Relaxed structures: Fm-3m Ag(100) on I-42d CuBS2(110)

8 cells of Ag(100) on 2 of CuBS2(110), with [01-1] along [1-11]; the film is strained by −0.9% and −4.0% in the plane and +3.3% along its normal. The learned potential PET-MAD placed the film on the substrate, for up to three pairs of terminations. DFT then relaxed up to 6 Å on each side of the interface, with the rest of the substrate held and the rest of the film rigid, and the same atoms of each slab alone.

The interface (Ag48B22Cu22S44), relaxed in r2SCAN+rVV10:
136
Lattice="5.7163 0 0 -2.7754 11.0907 0 0 0 44.8" pbc="T T F"
S 1.771 0.598 6.894
S 0.383 6.143 6.894
S 4.419 3.592 7.519
S 3.031 9.137 7.519
Cu 2.413 2.559 7.682
Cu 1.025 8.105 7.682
B -0.969 5.457 7.824
B -2.356 11.002 7.824
Cu 2.653 0.029 8.922
S 4.896 0.784 8.921
Cu 1.266 5.575 8.922
S 3.508 6.33 8.921
B -0.667 2.723 9.117
B -2.055 8.269 9.117
S 1.162 3.327 9.341
S -0.226 8.872 9.341
S 4.027 3.298 10.693
S 2.64 8.843 10.693
B 2.168 2.778 10.89
Cu 4.332 5.52 10.893
B 0.781 8.323 10.89
Cu 2.944 11.065 10.893
S 2.088 0.84 11.044
S 0.7 6.385 11.044
S 1.391 3.612 12.453
S 0.003 9.158 12.453
B 2.858 0 12.638
Cu -0.694 2.773 12.638
B 1.47 5.545 12.638
Cu -2.082 8.318 12.638
S 4.714 0.547 12.824
S 3.326 6.092 12.824
S 1.856 0.547 14.211
S 0.468 6.092 14.211
B 0 0 14.397
Cu 2.164 2.773 14.397
B -1.388 5.545 14.397
Cu 0.777 8.318 14.397
S 4.249 3.612 14.583
S 2.861 9.158 14.583
S 4.943 0.84 15.97
S 3.555 6.385 15.97
Cu 2.858 0 16.156
B -0.694 2.773 16.156
Cu 1.47 5.545 16.156
B -2.082 8.318 16.156
S 1.162 3.319 16.342
S -0.226 8.865 16.342
S 4.02 3.319 17.729
S 2.632 8.865 17.729
Cu 0 0 17.915
B 2.164 2.773 17.915
Cu -1.388 5.545 17.915
B 0.777 8.318 17.915
S 2.085 0.84 18.1
S 0.697 6.385 18.1
S 1.391 3.612 19.487
S 0.003 9.158 19.487
B 2.858 0 19.673
Cu -0.694 2.773 19.673
B 1.47 5.545 19.673
Cu -2.082 8.318 19.673
S 4.714 0.547 19.859
S 3.326 6.092 19.859
S 0.464 6.1 21.238
S 1.847 0.544 21.251
Cu 2.165 2.775 21.421
B 4.322 5.542 21.441
Cu 0.772 8.328 21.434
B 2.932 11.068 21.43
S 4.244 3.608 21.586
S 2.856 9.139 21.6
S 4.966 0.834 23.002
S 3.638 6.357 23.046
B -0.668 2.78 23.141
Cu 1.484 5.72 23.233
B -2.042 8.288 23.151
Cu 2.816 0.203 23.318
S 1.146 3.423 23.343
S -0.243 8.97 23.37
B 2.312 2.381 24.344
B 0.921 7.912 24.358
S 4.002 3.153 24.711
S 2.61 8.694 24.724
Cu 2.86 10.931 25.021
S 1.896 0.889 25.25
S 0.604 6.364 25.183
Cu 4.254 5.311 25.586
Ag 2.628 6.765 27.391
Ag -0.044 1.236 27.481
Ag 2.742 4.04 27.513
Ag -0.075 9.561 27.545
Ag 2.773 9.571 27.485
Ag 2.886 1.241 27.583
Ag -0.127 4 27.568
Ag -0.296 6.806 27.581
Ag 1.347 2.637 29.587
Ag 4.202 2.623 29.629
Ag 1.265 5.41 29.61
Ag 4.1 5.411 29.62
Ag -1.601 8.191 29.603
Ag 1.293 8.156 29.572
Ag 1.422 10.935 29.613
Ag -1.457 10.956 29.607
Ag -0.111 1.248 31.732
Ag 2.737 1.242 31.724
Ag -0.129 4.02 31.724
Ag 2.731 4.018 31.727
Ag -0.148 6.797 31.718
Ag 2.71 6.796 31.729
Ag -0.08 9.561 31.722
Ag 2.773 9.564 31.726
Ag 1.29 2.633 33.85
Ag 4.148 2.633 33.85
Ag 1.311 5.406 33.85
Ag 4.169 5.406 33.85
Ag -1.527 8.179 33.85
Ag 1.331 8.179 33.85
Ag -1.506 10.951 33.85
Ag 1.352 10.951 33.85
Ag -0.153 1.24 35.962
Ag 2.705 1.24 35.962
Ag -0.132 4.012 35.962
Ag 2.726 4.012 35.962
Ag -0.111 6.785 35.962
Ag 2.747 6.785 35.962
Ag -0.091 9.558 35.962
Ag 2.768 9.558 35.962
Ag 1.286 2.628 38.044
Ag 4.144 2.628 38.044
Ag 1.307 5.4 38.044
Ag 4.165 5.4 38.044
Ag -1.531 8.173 38.044
Ag 1.327 8.173 38.044
Ag -1.51 10.946 38.044
Ag 1.348 10.946 38.044

The strained slab of Fm-3m Ag(100) alone (Ag48), relaxed in r2SCAN+rVV10:
48
Lattice="5.7163 0 0 -2.7754 11.0907 0 0 0 24" pbc="T T F"
Ag -0.157 1.257 6.75
Ag 2.702 1.257 6.75
Ag -0.136 4.029 6.75
Ag 2.722 4.029 6.75
Ag -0.115 6.802 6.75
Ag 2.743 6.802 6.75
Ag -0.094 9.575 6.75
Ag 2.764 9.575 6.75
Ag 1.284 2.642 8.833
Ag 4.142 2.642 8.833
Ag 1.304 5.415 8.833
Ag 4.163 5.415 8.833
Ag -1.533 8.187 8.833
Ag 1.325 8.187 8.833
Ag -1.512 10.96 8.833
Ag 1.346 10.96 8.833
Ag -0.155 1.256 10.945
Ag 2.703 1.256 10.945
Ag -0.134 4.029 10.945
Ag 2.724 4.029 10.945
Ag -0.114 6.802 10.945
Ag 2.745 6.802 10.945
Ag -0.093 9.574 10.945
Ag 2.765 9.574 10.945
Ag 1.286 2.643 13.055
Ag 4.144 2.643 13.055
Ag 1.306 5.416 13.055
Ag 4.164 5.416 13.055
Ag -1.531 8.189 13.055
Ag 1.327 8.189 13.055
Ag -1.511 10.961 13.055
Ag 1.348 10.961 13.055
Ag -0.157 1.25 15.168
Ag 2.701 1.25 15.168
Ag -0.136 4.023 15.168
Ag 2.722 4.023 15.168
Ag -0.116 6.795 15.168
Ag 2.743 6.795 15.168
Ag -0.095 9.568 15.168
Ag 2.763 9.568 15.168
Ag 1.282 2.638 17.25
Ag 4.14 2.638 17.25
Ag 1.302 5.41 17.25
Ag 4.16 5.41 17.25
Ag -1.535 8.183 17.25
Ag 1.323 8.183 17.25
Ag -1.515 10.956 17.25
Ag 1.344 10.956 17.25
